Relaxed structures: amorphous SiO2/HfO2 with an oxide layer of 75% Sn and 25% Po

Each slab has the added oxide between SiO2 below and HfO2 above. Learned potentials melted, quenched and relaxed it. DFT then relaxed only its middle, for up to 12 steps.

A slab (Hf24O112Po2Si24Sn6), relaxed in r2SCAN:
168
Lattice="10.5 0 0 0 10.5 0 0 0 30" pbc="T T F"
O 3.506 0.895 5.49
O 6.03 0.002 5.617
O 0.724 1.404 5.64
O 8.492 1.073 5.718
O 3.828 8.836 5.929
Si 4.524 10.298 6.153
Si 2.151 1.126 6.373
Si 9.848 1.529 6.497
O 7.426 4.479 6.546
O 1.508 7.546 6.49
Si 7.138 0.727 6.563
O 4.62 3.964 6.602
O 1.972 4.996 6.699
O 9.909 5.659 6.78
O 9.697 3.078 6.904
Si 2.565 8.672 6.973
O 6.497 2.115 7.133
O 1.912 10.171 7.094
Si 6.124 3.7 7.205
Si 0.924 6.165 7.164
O 2.488 2.455 7.269
Si 3.104 3.962 7.269
Si 8.919 4.444 7.252
O 7.571 10.186 7.746
O 4.598 0.019 7.791
O 9.974 0.565 7.81
O 3.237 8.404 8.447
Si 8.942 10.105 8.628
O 6.092 4.233 8.748
O 3.309 4.565 8.734
O 0.801 6.593 8.733
O 8.658 4.427 8.87
O 9.435 8.549 8.863
Si 4.135 9.627 9.076
O 6.999 6.559 9.543
Si 7.301 4.966 9.565
O 5.473 8.826 9.614
Si 10.44 7.59 9.676
O 8.475 0.002 10.125
O 4.459 6.473 10.133
Si 3.404 5.268 10.204
Si 5.776 7.387 10.274
O 3.574 10.454 10.325
O 1.084 8.246 10.673
O 2.056 5.797 10.935
O 9.95 6.565 10.889
O 7.572 4.523 11.085
O 3.96 4.177 11.246
O 8.841 2.039 11.511
Si 0.977 6.827 11.556
Si 8.578 0.438 11.675
O 6.182 7.607 11.83
Si 3.506 0.273 11.927
O 3.499 1.852 12.109
Si 8.107 3.352 12.079
O 9.889 10.212 12.285
O 2.077 10.241 12.436
Si 3.374 3.389 12.523
O 6.674 2.88 12.637
O 7.316 0.174 12.664
O 4.756 10.194 12.788
O 1.862 3.784 12.905
O 9.178 4.013 13.099
O 0.972 6.9 13.131
Si 0.685 10.37 13.227
Po 6.963 6.408 13.298
Si 6.046 0.105 13.712
O 4.389 3.695 13.752
O 0.538 1.316 14.007
Si 5.856 3.07 14.015
Sn 0.313 3.31 13.968
O 8.132 7.774 14.069
O 0.778 9.188 14.36
O 5.698 1.532 14.523
Si 1.159 7.575 14.622
O 5.688 6.978 14.716
O 6.783 4.048 14.867
O 2.723 7.299 14.948
O 6.293 9.798 15.074
O 0.159 6.884 15.644
O 0.235 4.125 15.674
Sn 7.113 8.105 15.883
O 3.375 0.52 15.951
Po 1.445 0.254 16.423
Sn 3.962 6.828 16.371
O 4.676 5.053 16.501
O 7.879 6.175 16.455
Sn 6.596 4.569 16.793
Hf 9.867 5.527 16.863
Hf 5.064 0.841 17.016
O 5.309 8.17 16.971
O 1.774 8.86 17.01
O 8.361 8.927 17.105
O 5.88 2.63 17.262
O 8.491 3.873 17.329
O 1.163 1.785 17.715
O 3.36 6.969 18.389
O 3.922 1.516 18.492
O 0.258 4.615 18.539
O 10.222 7.023 18.466
O 6.029 10.305 18.491
O 6.354 4.845 18.779
O 3.263 4.123 18.944
O 3.355 9.494 18.935
O 0.035 9.633 18.856
Hf 1.655 8.385 19.005
Hf 8.805 8.463 18.975
Sn 8.629 2.979 19.076
O 6.936 7.608 19.081
Hf 5.061 8.358 19.069
O 8.606 0.901 19.187
Sn 1.53 3.107 19.181
Hf 5.077 3.098 19.283
O 6.931 2.494 19.885
O 10.258 2.493 20.018
Hf 6.821 0.505 20.312
Hf 3.333 5.667 20.312
Hf 10.37 5.761 20.304
Hf 3.461 0.408 20.367
Hf 10.409 0.481 20.353
O 1.847 1.534 20.401
Hf 6.89 5.977 20.377
O 1.624 6.868 20.372
O 4.963 6.9 20.491
O 8.589 4.483 20.578
O 8.762 6.968 20.554
O 4.995 1.629 20.745
O 1.567 4.399 20.844
O 1.599 9.573 20.809
O 5.218 9.564 20.807
O 8.559 9.666 20.795
O 5.019 4.417 20.869
O 3.349 0.289 22.468
O 6.852 0.29 22.47
O 10.354 0.291 22.464
O 3.34 5.541 22.46
O 6.845 5.54 22.456
O 10.355 5.54 22.46
O 3.352 3.013 22.661
O 6.856 3.015 22.658
O 10.354 3.014 22.663
O 3.347 8.265 22.662
O 6.849 8.264 22.653
O 10.348 8.265 22.656
Hf 1.602 4.131 22.949
Hf 5.102 4.13 22.942
Hf 8.605 4.129 22.945
Hf 1.598 9.382 22.949
Hf 8.6 9.382 22.948
Hf 5.099 9.382 22.952
Hf 3.345 6.792 24.046
Hf 6.847 6.794 24.041
Hf 10.348 6.796 24.046
Hf 3.353 1.544 24.052
Hf 6.854 1.547 24.052
Hf 10.354 1.543 24.052
O 1.601 0.251 24.424
O 5.102 0.252 24.425
O 8.607 0.251 24.422
O 1.599 5.502 24.422
O 5.095 5.501 24.411
O 8.598 5.504 24.412
O 1.605 2.694 24.479
O 5.106 2.694 24.471
O 8.603 2.695 24.479
O 1.594 7.944 24.475
O 5.1 7.941 24.474
O 8.595 7.944 24.473

A slab (Hf24O112Po2Si24Sn6), relaxed in r2SCAN:
168
Lattice="10.5 0 0 0 10.5 0 0 0 29" pbc="T T F"
O 4.682 3.587 5.094
O 3.889 1.062 5.178
O 7.399 4.626 5.206
O 5.248 6.187 5.171
O 4.439 8.883 5.268
O 2.062 2.992 5.531
O 0.279 1.008 5.61
Si 5.783 4.693 5.589
Si 3.622 2.554 5.817
O 9.86 3.636 5.782
O 9.553 6.292 5.94
O 8.658 9.953 5.867
Si 5.192 7.603 5.966
Si 4.602 10.347 5.975
O 6.201 0.14 6.143
Si 0.587 2.57 6.103
Si 8.778 4.847 6.106
O 6.732 8.081 6.243
O 0.325 8.695 6.377
Si 10.162 10.208 6.408
Si 7.301 9.563 6.645
Si 10.303 7.266 7.031
O 5.727 4.439 7.182
O 4.367 7.405 7.336
O 3.867 2.398 7.436
O 4.069 10.345 7.52
O 1.017 6.368 7.647
O 0.714 2.523 7.718
O 8.222 4.952 7.653
O 10.142 0.188 7.962
O 7.586 9.566 8.248
Si 6.739 4.906 8.339
O 9.318 7.638 8.275
Si 4.22 1.172 8.462
Si 10.347 1.604 8.729
O 8.825 2.18 8.725
Si 4.479 6.776 8.81
O 5.865 6.017 9.017
O 5.662 1.084 9.175
O 3.035 6.15 9.222
Si 8.507 8.662 9.16
Si 1.411 6.374 9.266
O 6.925 3.832 9.545
O 3.162 1.32 9.682
Si 8.087 2.809 10.002
O 0.539 5.216 9.994
O 7.509 7.723 9.956
O 1.015 7.724 10.125
O 4.84 7.859 10.071
O 9.492 9.481 10.113
O 0.401 1.458 10.232
Si 6.052 0.803 10.739
O 7.393 1.68 10.938
O 9.224 3.474 10.895
Si 6.243 8.152 10.865
Si 0.094 8.723 11.039
Si 3.397 1.991 11.149
O 6.269 9.762 11.118
O 3.474 3.6 11.185
Si 10.165 4.714 11.295
O 4.854 1.424 11.666
O 1.019 9.857 11.699
Si 0.701 0.966 11.779
O 8.987 5.734 11.776
O 2.186 1.581 12.15
O 6.839 7.416 12.225
O 9.632 8.113 12.186
O 0.722 4.258 12.405
Si 8.45 7.05 12.538
O 3.125 6.327 12.645
Sn 2.656 4.406 12.81
O 10.139 1.288 12.924
Po 6.344 3.338 13.37
O 6.988 1.514 13.63
O 4.076 3.58 14.055
O 8.315 3.735 14.051
O 8.473 6.923 14.144
Sn 2.77 6.996 14.448
Hf 8.892 1.587 14.599
O 1.887 5.031 14.689
O 0.973 7.863 14.71
O 3.391 8.866 14.932
O 6.532 9.241 15.216
O 9.535 10.003 15.164
O 6.197 4.087 15.313
Hf 8.206 8.383 15.537
O 10.155 2.867 15.635
Po 1.259 9.652 15.586
O 4.074 6.201 15.665
Hf 8.161 4.819 15.808
O 7.634 1.549 16.125
Hf 4.331 4.343 16.079
Hf 0.883 4.288 16.165
Sn 4.86 9.461 16.219
O 9.925 5.762 16.26
O 7.239 6.58 16.318
O 3.333 0.26 16.564
O 2.598 3.326 16.819
O 1.207 8.623 17.37
O 8.052 3.798 17.507
O 8.801 8.513 17.495
O 5.713 0.068 17.748
O 5.045 2.653 17.703
O 5.101 8.115 17.681
O 5.203 5.181 17.831
O 1.332 5.573 17.833
Hf 6.969 1.705 17.941
O 1.249 0.877 18.019
Sn 3.248 1.655 17.981
Sn 10.304 6.98 18.005
Hf 6.526 6.716 18.191
O 8.929 0.806 18.282
O 8.55 6.185 18.571
Si 10.377 1.395 18.759
O 10.4 2.987 19.038
Hf 8.552 4.377 19.437
Hf 1.73 9.404 19.41
Sn 5.134 9.428 19.444
Hf 8.555 9.476 19.422
O 3.151 3.014 19.464
Hf 5.091 4.036 19.489
Hf 1.754 4.508 19.532
O 6.885 8.281 19.544
O 6.907 3.002 19.601
O 10.433 8.297 19.57
O 3.33 8.399 19.628
O 3.474 0.367 19.652
O 6.926 0.278 19.909
O 6.681 5.486 19.928
O 10.479 0.343 20.022
O 10.418 5.403 20
O 3.42 5.459 19.986
O 1.63 4.363 21.589
O 5.128 4.363 21.588
O 8.624 4.365 21.591
O 1.639 9.613 21.585
O 5.14 9.613 21.59
O 8.635 9.615 21.586
O 1.632 1.643 21.779
O 5.133 1.641 21.786
O 8.632 1.645 21.782
O 1.633 6.892 21.783
O 5.135 6.892 21.785
O 8.634 6.893 21.784
Hf 3.382 0.529 22.069
Hf 6.883 0.528 22.072
Hf 10.382 0.53 22.064
Hf 3.383 5.779 22.07
Hf 6.882 5.778 22.073
Hf 10.382 5.779 22.072
Hf 1.63 3.114 23.172
Hf 5.129 3.116 23.174
Hf 8.629 3.115 23.176
Hf 1.636 8.367 23.171
Hf 5.137 8.366 23.175
Hf 8.636 8.366 23.172
O 3.378 4.413 23.546
O 6.873 4.41 23.549
O 10.375 4.41 23.545
O 3.387 9.665 23.546
O 6.888 9.662 23.548
O 10.385 9.662 23.538
O 3.377 1.971 23.595
O 6.881 1.968 23.6
O 10.382 1.967 23.596
O 3.385 7.222 23.595
O 6.887 7.218 23.6
O 10.386 7.22 23.599

A slab (Hf24O112Po2Si24Sn6), relaxed in r2SCAN:
168
Lattice="10.5 0 0 0 10.5 0 0 0 29" pbc="T T F"
O 6.951 3.549 5.012
O 6.337 0.711 5.082
O 8.089 6.135 5.338
O 4.456 2.57 5.383
O 9.718 8.455 5.395
Si 6.037 2.273 5.524
O 1.895 8.942 5.546
O 7.079 8.586 5.564
O 0.237 0.528 5.689
Si 8.378 7.651 5.93
O 2.039 2.406 6.019
Si 7.242 4.876 5.985
Si 0.393 9.435 5.988
Si 6.135 9.835 6.003
O 3.613 6.975 6.074
O 4.548 9.423 6.054
O 5.799 5.492 6.378
Si 3.227 8.515 6.401
O 9.952 2.892 6.51
Si 0.662 1.818 6.595
Si 3.451 2.865 6.638
O 3.433 4.455 6.921
Si 4.321 5.8 6.944
O 6.229 2.314 7.121
O 8.01 4.345 7.329
O 8.595 7.397 7.517
O 6.647 10.227 7.501
O 0.296 9.447 7.601
Si 8.977 3.139 7.793
O 2.76 8.645 7.975
Si 6.831 1.205 8.122
O 3.767 2.085 8.056
O 0.946 1.65 8.206
O 8.358 1.677 8.224
O 4.397 6.359 8.441
Si 1.286 8.733 8.663
O 0.512 7.299 8.839
Si 9.37 7.626 8.963
O 9.826 3.47 9.133
O 5.952 1.313 9.474
Si 4.308 1.507 9.504
Si 0.316 2.254 9.582
O 9.209 9.132 9.696
O 3.714 0.073 9.95
Si 3.906 6.376 9.985
O 1.246 9.64 9.975
O 2.829 5.15 10.134
O 8.727 6.676 10.081
O 3.243 7.814 10.317
O 10.073 1.095 10.457
O 3.987 2.731 10.511
O 1.395 2.933 10.562
Si 10.292 9.977 10.618
Si 2.775 3.724 10.871
O 5.106 6.064 11.004
Si 3.709 9.262 10.985
O 5.319 8.877 11.192
Si 8.502 6.627 11.69
O 7.473 5.38 11.871
Po 6.726 9.985 12.042
O 10.27 9.55 12.151
Si 5.933 5.586 12.309
O 2.83 9.472 12.279
O 5.275 0.785 12.436
O 7.827 7.922 12.427
O 2.732 3.951 12.49
O 9.903 6.249 12.451
O 5.37 4.131 12.761
O 1.564 0.986 13.498
Po 0.597 2.69 13.521
Sn 1.23 9.538 13.533
Si 3.988 3.907 13.573
O 5.833 6.532 13.603
O 9.221 4.168 13.892
Si 9.827 5.728 14.008
O 6.406 9.549 14.034
O 3.964 2.478 14.244
Hf 5.119 0.923 14.487
O 9.603 1.718 14.57
O 3.729 5.092 14.638
Hf 7.102 7.681 14.611
O 6.801 1.779 14.709
O 0.753 5.657 14.717
O 2.442 8.597 14.739
O 8.65 6.484 14.761
O 10.158 9.111 14.87
Sn 8.029 3.173 15.143
O 1.212 3.048 15.436
O 6.786 4.335 16.206
O 5.987 7.111 16.233
O 4.312 0.664 16.291
Hf 1.918 4.963 16.309
Sn 4.962 5.386 16.28
Si 9.55 9.151 16.348
O 1.45 0.159 16.403
Sn 10.497 1.615 16.453
O 8.125 8.373 16.46
Sn 2.076 8.469 16.639
O 2.933 6.681 16.733
O 9.092 0.163 16.873
O 8.972 2.997 16.895
O 3.622 4.118 17.028
O 0.17 8.587 17.479
Hf 2.939 0.873 17.619
O 0.716 5.273 17.797
O 1.181 2.127 18.021
O 3.032 9.387 18.125
O 6.622 2.111 18.245
O 5.882 5.577 18.202
Hf 7.117 7.431 18.156
O 5.999 9.245 18.186
Hf 7.573 4.044 18.311
Hf 7.5 0.207 18.57
O 8.491 5.951 18.577
O 8.445 8.831 19.079
O 3.965 0.768 19.384
O 9.191 3.646 19.435
O 9.179 0.738 19.486
Hf 10.361 5.478 19.52
O 3.665 7.353 19.747
Hf 4.634 9.09 19.656
Hf 10.327 9.224 19.674
Hf 0.105 2.198 19.756
Sn 5.2 2.303 19.767
O 3.924 3.831 19.779
Hf 4.676 5.657 19.838
O 0.571 7.4 20.062
O 6.209 7.413 20.077
O 1.081 0.308 20.16
O 6.368 0.413 20.225
O 6.503 3.931 20.155
O 1.059 3.956 20.244
O 5.133 2.16 21.82
O 10.384 2.16 21.813
O 5.134 5.66 21.821
O 10.384 5.661 21.815
O 5.135 9.159 21.82
O 10.385 9.159 21.816
O 2.412 2.155 22.015
O 7.66 2.155 22.016
O 2.412 5.655 22.014
O 7.66 5.656 22.015
O 2.413 9.155 22.012
O 7.662 9.154 22.016
Hf 1.3 0.405 22.299
Hf 6.549 0.404 22.305
Hf 1.299 3.905 22.298
Hf 6.548 3.905 22.304
Hf 1.299 7.405 22.298
Hf 6.548 7.405 22.304
Hf 3.885 2.154 23.405
Hf 9.137 2.154 23.399
Hf 3.884 5.654 23.404
Hf 9.136 5.655 23.4
Hf 3.884 9.153 23.403
Hf 9.137 9.153 23.402
O 2.74 0.405 23.827
O 5.18 0.407 23.777
O 7.992 0.404 23.828
O 10.431 0.409 23.772
O 2.739 3.906 23.826
O 5.18 3.907 23.778
O 7.991 3.905 23.826
O 10.431 3.906 23.77
O 2.739 7.405 23.825
O 5.18 7.408 23.778
O 7.991 7.404 23.829
O 10.432 7.408 23.773

A slab (Hf24O112Po2Si24Sn6), relaxed in r2SCAN:
168
Lattice="10.5 0 0 0 10.5 0 0 0 30" pbc="T T F"
O 7.549 8.555 5.477
O 10.416 8.448 5.613
O 9.002 6.321 5.658
O 5.518 10.246 5.821
O 6.22 2.295 6.008
Si 8.935 7.883 6.018
O 3.552 1.296 6.118
O 8.865 1.651 6.201
O 2.268 9.375 6.23
O 0.997 1.225 6.346
O 2.024 6.709 6.27
O 0.493 4.634 6.416
Si 5.123 1.172 6.498
O 8.237 4.099 6.468
Si 1.264 8.144 6.517
Si 6.49 9.203 6.555
Si 7.66 2.62 6.72
Si 9.44 5.14 6.686
Si 2.34 0.419 6.752
Si 1.809 5.321 7.137
Si 10.136 1.412 7.171
O 3.163 4.462 7.439
O 5.609 8.139 7.411
O 8.773 8.165 7.626
O 7.305 10.165 7.604
O 9.89 0.076 8.05
O 5.156 1.197 8.136
O 0.75 8.021 8.066
O 10.246 2.674 8.2
O 9.471 5.821 8.164
O 7.465 2.416 8.324
Si 8.641 9.618 8.328
O 2.434 0.303 8.362
O 1.423 5.681 8.69
O 5.323 3.706 8.836
Si 4.047 4.688 8.831
O 4.529 6.225 8.842
Si 0.167 6.698 8.862
Si 5.025 7.752 8.887
Si 6.013 2.256 9.033
O 3.753 8.69 9.303
Si 2.84 9.965 9.686
Si 10.332 2.713 9.82
O 8.543 9.222 9.924
O 6.185 8.07 9.959
O 1.413 2.533 10.25
O 3.274 4.457 10.176
O 9.572 1.439 10.448
O 9.806 4.106 10.441
O 10.476 6.648 10.487
O 1.464 9.59 10.463
O 5.773 1.933 10.597
O 3.677 0.406 10.676
Si 7.34 8.641 10.947
Si 2.386 3.532 11.086
Sn 0.156 0.155 11.428
Si 10.493 5.256 11.37
Si 4.488 1.48 11.524
O 6.923 9.979 11.735
O 1.431 4.583 11.876
O 7.684 7.405 11.935
O 3.414 2.65 11.97
O 9.79 9.513 12.72
O 9.779 5.446 12.766
O 5.064 0.879 12.892
Si 6.655 0.428 13.029
O 0.66 1.335 13.052
O 7.445 1.853 13.073
O 6.971 5.039 13.226
Si 7.25 6.639 13.332
O 5.936 7.417 13.88
Hf 7.211 3.358 14.354
Si 9.586 5.605 14.386
O 8.478 6.787 14.444
O 1.882 9.678 14.411
O 6.843 10.123 14.375
Sn 0.033 10.301 14.399
Po 1.191 3.022 14.465
O 8.958 4.191 14.944
O 2.853 4.326 15.004
O 0.535 5.736 15.085
O 2.695 1.942 15.32
Si 5.316 7.779 15.332
O 4.594 9.26 15.372
O 5.612 3.713 15.457
O 0.087 1.817 15.711
Sn 3.065 10.452 15.747
O 4.322 6.613 15.77
O 9.358 10.002 15.846
O 7.417 1.719 15.918
Sn 2.4 6.099 15.909
O 6.569 8.171 16.324
Hf 6.308 10.458 16.259
O 4.653 1.144 16.46
Hf 4.098 3.19 16.527
O 1.924 7.801 16.716
Hf 9.039 1.176 16.993
O 2.739 4.772 17.414
O 2.049 10.313 17.416
O 7.751 10.232 17.766
Po 7.343 4.798 18.015
O 8.529 6.803 18.148
O 8.577 2.92 18.151
O 5.501 3.632 18.221
Sn 7.051 8.252 18.308
O 5.408 9.543 18.296
O 10.276 0.251 18.472
O 5.994 6.471 18.625
Hf 1.676 8.437 18.573
O 3.26 2.366 18.677
O 0.64 3.06 18.701
O 0.664 6.508 18.692
Hf 1.621 1.188 18.907
Sn 1.623 4.776 19.061
O 3.205 7.549 19.303
O 8.327 4.834 19.836
O 2.609 10.143 19.81
Hf 9.555 6.709 19.947
Hf 9.472 3 20.041
Hf 4.617 3.152 20.016
O 8.21 8.486 20.003
Hf 4.564 9.986 20.043
Hf 4.625 6.456 20.137
O 3.25 4.792 20.161
Hf 9.296 10.217 20.175
O 0.288 8.436 20.34
O 8.34 1.386 20.377
O 5.324 1.296 20.512
O 0.458 1.331 20.622
O 0.25 4.84 20.594
O 5.706 4.751 20.648
O 5.487 8.278 20.649
O 4.408 3.074 22.235
O 9.66 3.077 22.225
O 4.409 6.57 22.234
O 9.661 6.569 22.225
O 4.413 10.07 22.233
O 9.664 10.069 22.225
O 1.688 3.065 22.427
O 6.935 3.069 22.43
O 1.688 6.565 22.429
O 6.937 6.568 22.43
O 1.69 10.066 22.424
O 6.938 10.068 22.426
Hf 0.578 1.314 22.709
Hf 5.825 1.317 22.718
Hf 0.575 4.816 22.712
Hf 5.823 4.819 22.72
Hf 0.578 8.314 22.709
Hf 5.826 8.319 22.718
Hf 3.159 3.064 23.819
Hf 8.413 3.068 23.812
Hf 3.16 6.564 23.819
Hf 8.414 6.566 23.814
Hf 3.16 10.064 23.816
Hf 8.414 10.067 23.81
O 2.013 1.313 24.24
O 4.456 1.318 24.19
O 7.268 1.317 24.24
O 9.708 1.32 24.179
O 2.013 4.813 24.242
O 4.453 4.819 24.193
O 7.266 4.818 24.243
O 9.706 4.821 24.186
O 2.013 8.316 24.24
O 4.456 8.317 24.19
O 7.267 8.319 24.241
O 9.708 8.317 24.181

A slab (Hf24O112Po2Si24Sn6), relaxed in r2SCAN:
168
Lattice="10.5 0 0 0 10.5 0 0 0 29" pbc="T T F"
O 5.884 4.93 5.135
O 6.747 2.186 5.222
O 7.482 9.965 5.288
O 4.007 6.961 5.42
O 6.456 7.503 5.433
O 4.28 2.982 5.584
O 2.08 8.963 5.628
O 2.395 1.121 5.704
Si 5.82 3.424 5.791
O 1.711 3.65 5.788
O 1.597 6.34 5.757
Si 5.43 6.338 5.863
Si 7.099 0.85 6.088
Si 2.645 7.499 6.109
O 8.898 7.745 6.146
Si 7.484 8.54 6.099
Si 2.865 2.581 6.224
O 9.919 5.189 6.207
Si 1.023 4.974 6.399
Si 1.762 10.338 6.458
O 0.201 0.15 6.788
O 5.765 0.5 6.988
Si 9.241 6.435 7.036
O 8.332 1.097 7.108
O 6.34 3.605 7.332
O 5.428 6.012 7.478
O 7.07 8.876 7.648
O 7.943 5.783 7.728
O 2.886 7.628 7.714
O 3.097 2.569 7.824
Si 9.657 0.679 7.918
O 2.472 10.2 7.902
O 1.308 4.886 8.001
Si 6.574 5.019 8.115
O 10.321 6.966 8.158
Si 6.027 9.979 8.238
Si 3.154 8.936 8.636
O 10.076 2.051 8.713
O 4.735 9.194 8.766
O 9.851 10.174 9.244
Si 2.855 2.074 9.361
O 6.582 0.375 9.482
Si 1.508 4.672 9.608
O 6.306 4.943 9.68
O 4.202 1.354 9.825
O 1.676 1.057 9.883
O 8.187 3.273 9.883
Po 8.931 7.778 9.926
O 2.56 3.503 10.025
Si 9.7 2.854 10.064
O 2.543 8.679 10.08
O 0.077 4.174 10.207
Si 0.292 0.446 10.465
O 2.023 5.884 10.535
Si 5.623 1.173 10.563
Si 6.984 3.914 10.746
O 6.066 2.637 11.068
O 9.957 1.658 11.162
O 9.783 6.887 11.421
O 8.331 9.034 11.432
O 0.62 9.729 11.477
Si 2.077 8.98 11.589
O 5.505 0.254 11.856
O 7.576 4.732 11.978
Si 2.502 6.139 12.072
O 4.854 5.158 12.195
O 4.136 6.444 12.19
O 3.051 9.994 12.313
O 1.925 7.62 12.428
Si 4.451 10.378 13.014
O 2.107 5.002 13.132
Sn 8.945 8.094 13.132
Sn 6.434 5.49 13.409
O 7.163 7.311 13.656
O 4.043 1.203 13.848
O 5.093 9.182 13.802
O 10.087 6.962 14.217
O 9.328 9.731 14.246
Sn 9.291 3.458 14.627
Si 2.072 4.285 14.607
O 0.988 3.117 14.679
O 6.955 4.037 14.669
O 3.542 3.546 14.942
O 5.291 6.019 15.111
Si 3.884 1.939 15.271
Sn 5.552 8.015 15.259
O 1.825 5.44 15.742
Po 10.458 10.465 15.734
O 9.001 1.791 16.019
Sn 5.552 4.088 16.044
Hf 0.19 6.628 16.011
O 5.276 2.096 16.056
O 2.784 1.281 16.241
O 9.293 5.091 16.152
O 3.879 8.475 16.206
O 0.926 8.613 16.176
O 7.127 8.678 16.156
O 9.311 10.159 17.477
O 4.487 4.436 17.638
Hf 2.614 8.667 17.627
O 6.898 3.584 17.667
O 9.351 7.151 17.664
O 1.315 0.004 17.883
Hf 8.21 1.746 17.867
O 1.408 6.805 17.907
Hf 8.34 5.232 17.971
O 6.807 6.75 17.979
Hf 7.794 8.663 17.985
O 6.883 0.111 18.056
O 9.363 3.437 18.08
Sn 2.667 1.488 18.228
O 1.832 3.424 18.156
Hf 2.806 5.314 18.419
O 3.798 7.211 18.564
O 3.789 10.119 18.574
O 4.319 1.98 19.209
Hf 5.544 3.592 19.41
Hf 5.501 0.194 19.458
O 9.47 1.501 19.463
Hf 0.236 3.423 19.48
Hf 5.485 6.773 19.504
Hf 0.075 7.08 19.483
Hf 0.05 10.321 19.485
O 9.543 5.332 19.581
O 6.378 8.701 19.749
O 9.294 8.719 19.667
O 6.732 1.874 19.912
O 4.204 5.104 19.929
O 6.826 5.152 19.924
O 1.447 8.685 19.866
O 1.484 1.632 19.953
O 1.485 5.22 19.974
O 0.33 3.461 21.595
O 5.581 3.46 21.589
O 0.332 6.959 21.585
O 5.583 6.961 21.582
O 0.334 10.473 21.585
O 5.585 10.471 21.587
O 2.855 3.459 21.789
O 8.106 3.464 21.792
O 2.855 6.957 21.773
O 8.106 6.965 21.78
O 2.859 10.463 21.776
O 8.109 10.467 21.783
Hf 1.739 1.711 22.075
Hf 6.99 1.714 22.077
Hf 1.738 5.208 22.074
Hf 6.991 5.213 22.072
Hf 1.743 8.711 22.062
Hf 6.993 8.715 22.07
Hf 4.326 3.458 23.172
Hf 9.574 3.463 23.178
Hf 4.323 6.958 23.162
Hf 9.575 6.964 23.167
Hf 4.325 10.46 23.166
Hf 9.578 10.464 23.17
O 0.366 1.71 23.549
O 5.614 1.712 23.546
O 0.365 5.215 23.546
O 5.614 5.212 23.538
O 0.366 8.715 23.529
O 5.614 8.711 23.534
O 3.175 1.706 23.601
O 8.427 1.713 23.606
O 3.176 5.213 23.598
O 8.425 5.218 23.6
O 3.176 8.708 23.587
O 8.427 8.714 23.598
